Relaxed structures: Pm-3m TmIn3(100) on Fm-3m CaO(100)

5 cells of TmIn3(100) on 9 of CaO(100), with [02-1] along [011]; the film is strained by −0.2% and −0.2% in the plane and +0.3% along its normal. The learned potential PET-MAD placed the film on the substrate, for up to three pairs of terminations. DFT then relaxed up to 6 Å on each side of the interface, with the rest of the substrate held and the rest of the film rigid, and the same atoms of each slab alone.

The interface (72 Ca, 45 In, 72 O and 15 Tm atoms), relaxed in r2SCAN+rVV10:
204
Lattice="10.1675 0 0 0 10.1675 0 0 0 44.8" pbc="T T F"
Ca 1.696 1.692 6.649
Ca 5.085 1.692 6.649
Ca 8.474 1.692 6.649
Ca 1.696 5.081 6.649
Ca 5.085 5.081 6.649
Ca 8.474 5.081 6.649
Ca 1.696 8.47 6.649
Ca 5.085 8.47 6.649
Ca 8.474 8.47 6.649
O -0.001 3.386 6.68
O 3.389 3.386 6.68
O 6.778 3.386 6.68
O -0.001 6.775 6.68
O 3.389 6.775 6.68
O 6.778 6.775 6.68
O -0.001 10.165 6.68
O 3.389 10.165 6.68
O 6.778 10.165 6.68
O 1.694 1.694 9.025
O 5.083 1.694 9.025
O 8.472 1.694 9.025
Ca 0.001 3.388 9.015
Ca 3.39 3.388 9.015
Ca 6.779 3.388 9.015
O 1.694 5.084 9.025
O 5.083 5.084 9.025
O 8.472 5.084 9.025
Ca 0.001 6.777 9.015
Ca 3.39 6.777 9.015
Ca 6.779 6.777 9.015
O 1.694 8.473 9.025
O 5.083 8.473 9.025
O 8.472 8.473 9.025
Ca 0.001 10.166 9.015
Ca 3.39 10.166 9.015
Ca 6.779 10.166 9.015
O 0 0 11.407
O 3.389 0 11.407
O 6.778 0 11.407
Ca 1.695 1.695 11.407
Ca 5.084 1.695 11.407
Ca 8.473 1.695 11.407
O 0 3.389 11.407
O 3.389 3.389 11.407
O 6.778 3.389 11.407
Ca 1.695 5.084 11.407
Ca 5.084 5.084 11.407
Ca 8.473 5.084 11.407
O 0 6.778 11.407
O 3.389 6.778 11.407
O 6.778 6.778 11.407
Ca 1.695 8.473 11.407
Ca 5.084 8.473 11.407
Ca 8.473 8.473 11.407
Ca 0 0 13.803
Ca 3.389 0 13.803
Ca 6.778 0 13.803
O 1.695 1.695 13.803
O 5.084 1.695 13.803
O 8.473 1.695 13.803
Ca 0 3.389 13.803
Ca 3.389 3.389 13.803
Ca 6.778 3.389 13.803
O 1.695 5.084 13.803
O 5.084 5.084 13.803
O 8.473 5.084 13.803
Ca 0 6.778 13.803
Ca 3.389 6.778 13.803
Ca 6.778 6.778 13.803
O 1.695 8.473 13.803
O 5.084 8.473 13.803
O 8.473 8.473 13.803
O 0 0 16.2
O 3.389 0 16.2
O 6.778 0 16.2
Ca 1.695 1.695 16.2
Ca 5.084 1.695 16.2
Ca 8.473 1.695 16.2
O 0 3.389 16.2
O 3.389 3.389 16.2
O 6.778 3.389 16.2
Ca 1.695 5.084 16.2
Ca 5.084 5.084 16.2
Ca 8.473 5.084 16.2
O 0 6.778 16.2
O 3.389 6.778 16.2
O 6.778 6.778 16.2
Ca 1.695 8.473 16.2
Ca 5.084 8.473 16.2
Ca 8.473 8.473 16.2
Ca 0 0 18.596
Ca 3.389 0 18.596
Ca 6.778 0 18.596
O 1.695 1.695 18.596
O 5.084 1.695 18.596
O 8.473 1.695 18.596
Ca 0 3.389 18.596
Ca 3.389 3.389 18.596
Ca 6.778 3.389 18.596
O 1.695 5.084 18.596
O 5.084 5.084 18.596
O 8.473 5.084 18.596
Ca 0 6.778 18.596
Ca 3.389 6.778 18.596
Ca 6.778 6.778 18.596
O 1.695 8.473 18.596
O 5.084 8.473 18.596
O 8.473 8.473 18.596
O 6.788 3.373 20.948
Ca 5.082 8.453 20.948
O 0.048 0.05 20.986
Ca 1.718 1.703 20.974
Ca 5.097 1.676 20.959
Ca 8.492 1.688 20.983
O 3.326 3.405 21.046
Ca 1.672 5.096 20.971
Ca 5.082 5.089 20.978
Ca 8.459 5.083 20.983
O 3.375 6.77 21.03
O 6.747 6.813 20.995
O 10.166 6.76 20.987
Ca 1.694 8.479 20.971
Ca 8.45 8.491 20.976
O 6.741 10.127 20.985
O 3.405 10.155 21.014
O 0.069 3.389 21.056
O 5.101 1.663 23.178
O 8.516 1.662 23.242
O 8.42 5.048 23.235
O 5.085 5.081 23.202
O 1.699 8.496 23.182
O 8.457 8.569 23.231
Ca 6.785 3.329 23.32
Ca 6.837 0.038 23.44
Ca 10.025 6.921 23.368
Ca 0.028 10.157 23.402
Ca 3.593 3.382 23.459
Ca 10.039 3.418 23.524
Ca 6.777 6.681 23.464
Ca 3.302 6.753 23.494
Ca 3.453 10.115 23.451
O 1.929 1.73 23.931
O 1.437 5.261 23.953
O 5.033 8.347 23.968
Tm 2.27 1.696 26.074
Tm 1.131 5.545 26.076
In 1.639 8.749 26.144
Tm 4.953 8.257 26.162
In 5.641 1.22 26.321
In 4.075 4.878 26.472
In 8.069 7.03 26.541
In 9.756 2.89 26.724
Tm 8.786 10.111 26.74
Tm 6.984 4.058 26.833
In 2.824 7.004 28.588
In 3.747 10.083 28.592
In 1.856 3.906 28.707
In 9.997 7.972 28.727
In 0.769 0.847 28.784
In 4.778 2.917 28.776
In 9.039 5.064 28.81
In 5.823 6.12 28.759
In 6.775 9.072 28.762
In 7.81 1.929 28.886
In 3.814 5.001 31.039
Tm 4.805 8.052 31.037
In 1.79 9.045 31.048
In 5.805 0.924 31.09
Tm 2.79 1.92 31.061
In 9.93 2.955 31.061
Tm 6.869 4.011 31.056
Tm 0.805 6.011 31.08
In 7.897 7.052 31.079
Tm 8.88 10.07 31.062
In 0.764 0.928 33.326
In 7.881 1.945 33.326
In 4.831 2.962 33.326
In 1.781 3.978 33.326
In 8.898 4.995 33.326
In 5.848 6.012 33.326
In 2.797 7.029 33.326
In 9.915 8.045 33.326
In 6.864 9.062 33.326
In 3.814 10.079 33.326
Tm 2.795 1.942 35.601
Tm 6.862 3.976 35.601
Tm 0.762 6.009 35.601
Tm 4.829 8.043 35.601
Tm 8.896 10.076 35.601
In 5.844 0.928 35.731
In 9.911 2.961 35.731
In 3.811 4.995 35.731
In 7.878 7.028 35.731
In 1.777 9.062 35.731
In 0.764 0.925 38.088
In 7.882 1.942 38.089
In 4.831 2.959 38.088
In 1.781 3.976 38.089
In 8.898 4.992 38.088
In 5.848 6.009 38.089
In 2.798 7.026 38.088
In 9.915 8.043 38.089
In 6.865 9.059 38.088
In 3.815 10.076 38.089

The strained slab of Pm-3m TmIn3(100) alone (45 In and 15 Tm atoms), relaxed in r2SCAN+rVV10:
60
Lattice="10.1675 0 0 0 10.1675 0 0 0 25.6" pbc="T T F"
In 5.843 0.921 6.969
In 9.91 2.955 6.969
In 3.809 4.989 6.969
In 7.876 7.022 6.969
In 1.776 9.056 6.969
Tm 2.793 1.938 7.206
Tm 6.86 3.972 7.206
Tm 0.759 6.005 7.206
Tm 4.826 8.039 7.206
Tm 8.893 10.072 7.206
In 0.759 0.921 9.359
In 7.877 1.938 9.359
In 4.826 2.955 9.359
In 1.776 3.972 9.359
In 8.893 4.989 9.359
In 5.843 6.005 9.359
In 2.793 7.022 9.359
In 9.91 8.039 9.359
In 6.86 9.056 9.359
In 3.81 10.072 9.359
In 5.844 0.921 11.676
Tm 2.794 1.938 11.663
In 9.911 2.955 11.676
Tm 6.861 3.972 11.663
In 3.81 4.989 11.676
Tm 0.76 6.005 11.663
In 7.877 7.022 11.676
Tm 4.827 8.039 11.663
In 1.777 9.056 11.676
Tm 8.894 10.072 11.663
In 0.76 0.922 13.936
In 7.878 1.939 13.936
In 4.827 2.955 13.936
In 1.777 3.972 13.936
In 8.895 4.989 13.936
In 5.844 6.006 13.936
In 2.794 7.022 13.936
In 9.911 8.039 13.936
In 6.861 9.056 13.936
In 3.811 10.073 13.936
Tm 2.792 1.936 16.211
Tm 6.859 3.97 16.211
Tm 0.758 6.003 16.211
Tm 4.825 8.037 16.211
Tm 8.892 10.07 16.211
In 5.841 0.921 16.341
In 9.908 2.955 16.341
In 3.807 4.988 16.341
In 7.874 7.022 16.341
In 1.774 9.055 16.341
In 0.761 0.919 18.698
In 7.878 1.936 18.699
In 4.828 2.953 18.698
In 1.778 3.97 18.699
In 8.895 4.986 18.698
In 5.845 6.003 18.699
In 2.794 7.019 18.698
In 9.912 8.037 18.699
In 6.861 9.053 18.698
In 3.811 10.07 18.699

The interface (72 Ca, 45 In, 72 O and 15 Tm atoms), relaxed in r2SCAN+rVV10:
204
Lattice="10.1675 0 0 0 10.1675 0 0 0 44.8" pbc="T T F"
Ca 1.696 1.692 6.67
Ca 5.085 1.692 6.67
Ca 8.474 1.692 6.67
O -0.001 3.386 6.701
O 3.389 3.386 6.701
O 6.778 3.386 6.701
Ca 1.696 5.081 6.67
Ca 5.085 5.081 6.67
Ca 8.474 5.081 6.67
O -0.001 6.775 6.701
O 3.389 6.775 6.701
O 6.778 6.775 6.701
Ca 1.696 8.47 6.67
Ca 5.085 8.47 6.67
Ca 8.474 8.47 6.67
O -0.001 10.165 6.701
O 3.389 10.165 6.701
O 6.778 10.165 6.701
O 1.694 1.694 9.046
O 5.083 1.694 9.046
O 8.472 1.694 9.046
Ca 0.001 3.388 9.036
Ca 3.39 3.388 9.036
Ca 6.779 3.388 9.036
O 1.694 5.084 9.046
O 5.083 5.084 9.046
O 8.472 5.084 9.046
Ca 0.001 6.777 9.036
Ca 3.39 6.777 9.036
Ca 6.779 6.777 9.036
O 1.694 8.473 9.046
O 5.083 8.473 9.046
O 8.472 8.473 9.046
Ca 0.001 10.166 9.036
Ca 3.39 10.166 9.036
Ca 6.779 10.166 9.036
O 0 0 11.427
O 3.389 0 11.427
O 6.778 0 11.427
Ca 1.695 1.695 11.427
Ca 5.084 1.695 11.427
Ca 8.473 1.695 11.427
O 0 3.389 11.427
O 3.389 3.389 11.427
O 6.778 3.389 11.427
Ca 1.695 5.084 11.427
Ca 5.084 5.084 11.427
Ca 8.473 5.084 11.427
O 0 6.778 11.427
O 3.389 6.778 11.427
O 6.778 6.778 11.427
Ca 1.695 8.473 11.427
Ca 5.084 8.473 11.427
Ca 8.473 8.473 11.427
Ca 0 0 13.824
Ca 3.389 0 13.824
Ca 6.778 0 13.824
O 1.695 1.695 13.824
O 5.084 1.695 13.824
O 8.473 1.695 13.824
Ca 0 3.389 13.824
Ca 3.389 3.389 13.824
Ca 6.778 3.389 13.824
O 1.695 5.084 13.824
O 5.084 5.084 13.824
O 8.473 5.084 13.824
Ca 0 6.778 13.824
Ca 3.389 6.778 13.824
Ca 6.778 6.778 13.824
O 1.695 8.473 13.824
O 5.084 8.473 13.824
O 8.473 8.473 13.824
O 0 0 16.22
O 3.389 0 16.22
O 6.778 0 16.22
Ca 1.695 1.695 16.22
Ca 5.084 1.695 16.22
Ca 8.473 1.695 16.22
O 0 3.389 16.22
O 3.389 3.389 16.22
O 6.778 3.389 16.22
Ca 1.695 5.084 16.22
Ca 5.084 5.084 16.22
Ca 8.473 5.084 16.22
O 0 6.778 16.22
O 3.389 6.778 16.22
O 6.778 6.778 16.22
Ca 1.695 8.473 16.22
Ca 5.084 8.473 16.22
Ca 8.473 8.473 16.22
Ca 0 0 18.617
Ca 3.389 0 18.617
Ca 6.778 0 18.617
O 1.695 1.695 18.617
O 5.084 1.695 18.617
O 8.473 1.695 18.617
Ca 0 3.389 18.617
Ca 3.389 3.389 18.617
Ca 6.778 3.389 18.617
O 1.695 5.084 18.617
O 5.084 5.084 18.617
O 8.473 5.084 18.617
Ca 0 6.778 18.617
Ca 3.389 6.778 18.617
Ca 6.778 6.778 18.617
O 1.695 8.473 18.617
O 5.084 8.473 18.617
O 8.473 8.473 18.617
O 0.028 0.009 21.024
Ca 1.694 1.707 21.022
Ca 5.095 1.694 21.023
Ca 8.475 1.699 20.987
O 0.017 3.377 20.994
O 3.397 3.36 21.027
O 6.765 3.372 20.994
Ca 1.689 5.087 20.986
Ca 5.087 5.082 20.987
Ca 8.472 5.084 20.97
O 0.011 6.795 20.993
O 3.381 6.807 21.025
O 6.76 6.791 20.994
Ca 1.681 8.473 21.022
Ca 5.083 8.46 21.023
Ca 8.469 8.468 20.986
O 6.748 10.16 21.028
O 3.389 0.001 21.072
O 8.471 5.084 23.22
O 8.47 1.7 23.252
O 1.688 5.082 23.252
O 5.087 5.085 23.252
O 8.473 8.469 23.252
Ca 10.088 0.03 23.405
Ca 6.838 3.406 23.383
Ca 10.15 3.45 23.382
Ca 3.417 3.471 23.409
Ca 3.354 6.702 23.41
Ca 6.792 6.719 23.383
Ca 10.107 6.764 23.382
Ca 6.858 10.136 23.413
Ca 3.385 10.163 23.412
O 1.727 1.717 23.489
O 5.104 1.66 23.498
O 1.671 8.507 23.479
O 5.048 8.451 23.491
In 5.126 1.518 25.924
In 1.884 1.754 25.926
In 4.884 8.4 25.941
In 1.605 8.686 25.948
In 9.341 3 26.561
In 6.403 4.218 26.563
In 3.407 5.103 26.568
In 0.399 5.944 26.559
In 7.616 7.163 26.561
In 8.516 10.156 26.568
Tm 3.407 0.006 28.516
In 0.355 0.979 28.764
In 4.382 3.054 28.759
In 8.485 5.081 28.838
In 2.419 7.125 28.756
In 6.453 9.183 28.751
Tm 7.421 2.033 28.903
Tm 1.364 4.021 28.905
Tm 5.441 6.146 28.909
Tm 9.545 8.124 28.912
In 5.395 0.997 31.042
In 2.4 1.995 31.044
In 4.398 8.171 31.043
In 1.403 9.167 31.046
In 9.498 3.018 31.097
In 6.421 4.065 31.098
In 3.4 5.083 31.085
In 0.379 6.096 31.099
In 7.467 7.144 31.1
In 8.482 10.165 31.086
In 0.348 1.014 33.349
Tm 7.465 2.031 33.349
In 4.415 3.047 33.349
Tm 1.365 4.064 33.349
In 8.482 5.081 33.349
Tm 5.432 6.098 33.349
In 2.381 7.114 33.349
Tm 9.499 8.131 33.349
In 6.449 9.148 33.349
Tm 3.398 10.165 33.349
In 5.427 1.014 35.688
In 2.376 2.032 35.689
In 9.494 3.048 35.688
In 6.443 4.065 35.689
In 3.393 5.081 35.688
In 0.343 6.099 35.689
In 7.46 7.115 35.688
In 4.41 8.132 35.689
In 1.36 9.148 35.688
In 8.477 10.166 35.689
Tm 7.46 2.031 37.93
Tm 1.36 4.064 37.93
Tm 5.427 6.098 37.93
Tm 9.494 8.131 37.93
Tm 3.393 10.165 37.93
In 0.343 1.014 38.068
In 4.41 3.047 38.068
In 8.477 5.081 38.068
In 2.377 7.114 38.068
In 6.444 9.148 38.068

The strained slab of Pm-3m TmIn3(100) alone (45 In and 15 Tm atoms), relaxed in r2SCAN+rVV10:
60
Lattice="10.1675 0 0 0 10.1675 0 0 0 25.6" pbc="T T F"
In 5.429 1.015 6.986
In 2.379 2.032 6.985
In 9.497 3.049 6.987
In 6.447 4.066 6.985
In 3.396 5.082 6.986
In 0.346 6.099 6.986
In 7.463 7.115 6.987
In 4.413 8.133 6.987
In 1.363 9.149 6.987
In 8.48 10.166 6.987
In 0.346 1.016 9.336
In 4.413 3.049 9.335
In 8.48 5.083 9.336
In 2.379 7.116 9.336
In 6.446 9.15 9.337
Tm 3.396 -0.001 9.512
Tm 7.463 2.032 9.512
Tm 1.363 4.066 9.512
Tm 5.429 6.099 9.512
Tm 9.497 8.133 9.512
In 8.48 -0.001 11.711
In 5.43 1.016 11.711
In 2.38 2.033 11.711
In 9.497 3.05 11.711
In 6.446 4.066 11.711
In 3.396 5.083 11.711
In 0.346 6.1 11.711
In 7.463 7.116 11.711
In 4.413 8.133 11.711
In 1.363 9.15 11.711
Tm 3.397 -0.001 13.98
In 0.346 1.016 13.98
Tm 7.464 2.033 13.98
In 4.413 3.05 13.98
Tm 1.363 4.066 13.98
In 8.48 5.083 13.98
Tm 5.43 6.1 13.98
In 2.38 7.117 13.98
Tm 9.497 8.133 13.98
In 6.447 9.15 13.98
In 8.475 0 16.32
In 5.425 1.016 16.319
In 2.375 2.034 16.32
In 9.492 3.05 16.319
In 6.442 4.067 16.32
In 3.392 5.083 16.319
In 0.341 6.101 16.32
In 7.459 7.117 16.319
In 4.408 8.134 16.32
In 1.358 9.151 16.319
Tm 3.392 -0.001 18.561
Tm 7.459 2.033 18.561
Tm 1.358 4.066 18.561
Tm 5.425 6.1 18.561
Tm 9.492 8.133 18.561
In 0.342 1.016 18.7
In 4.409 3.05 18.7
In 8.476 5.083 18.7
In 2.375 7.117 18.7
In 6.442 9.15 18.7
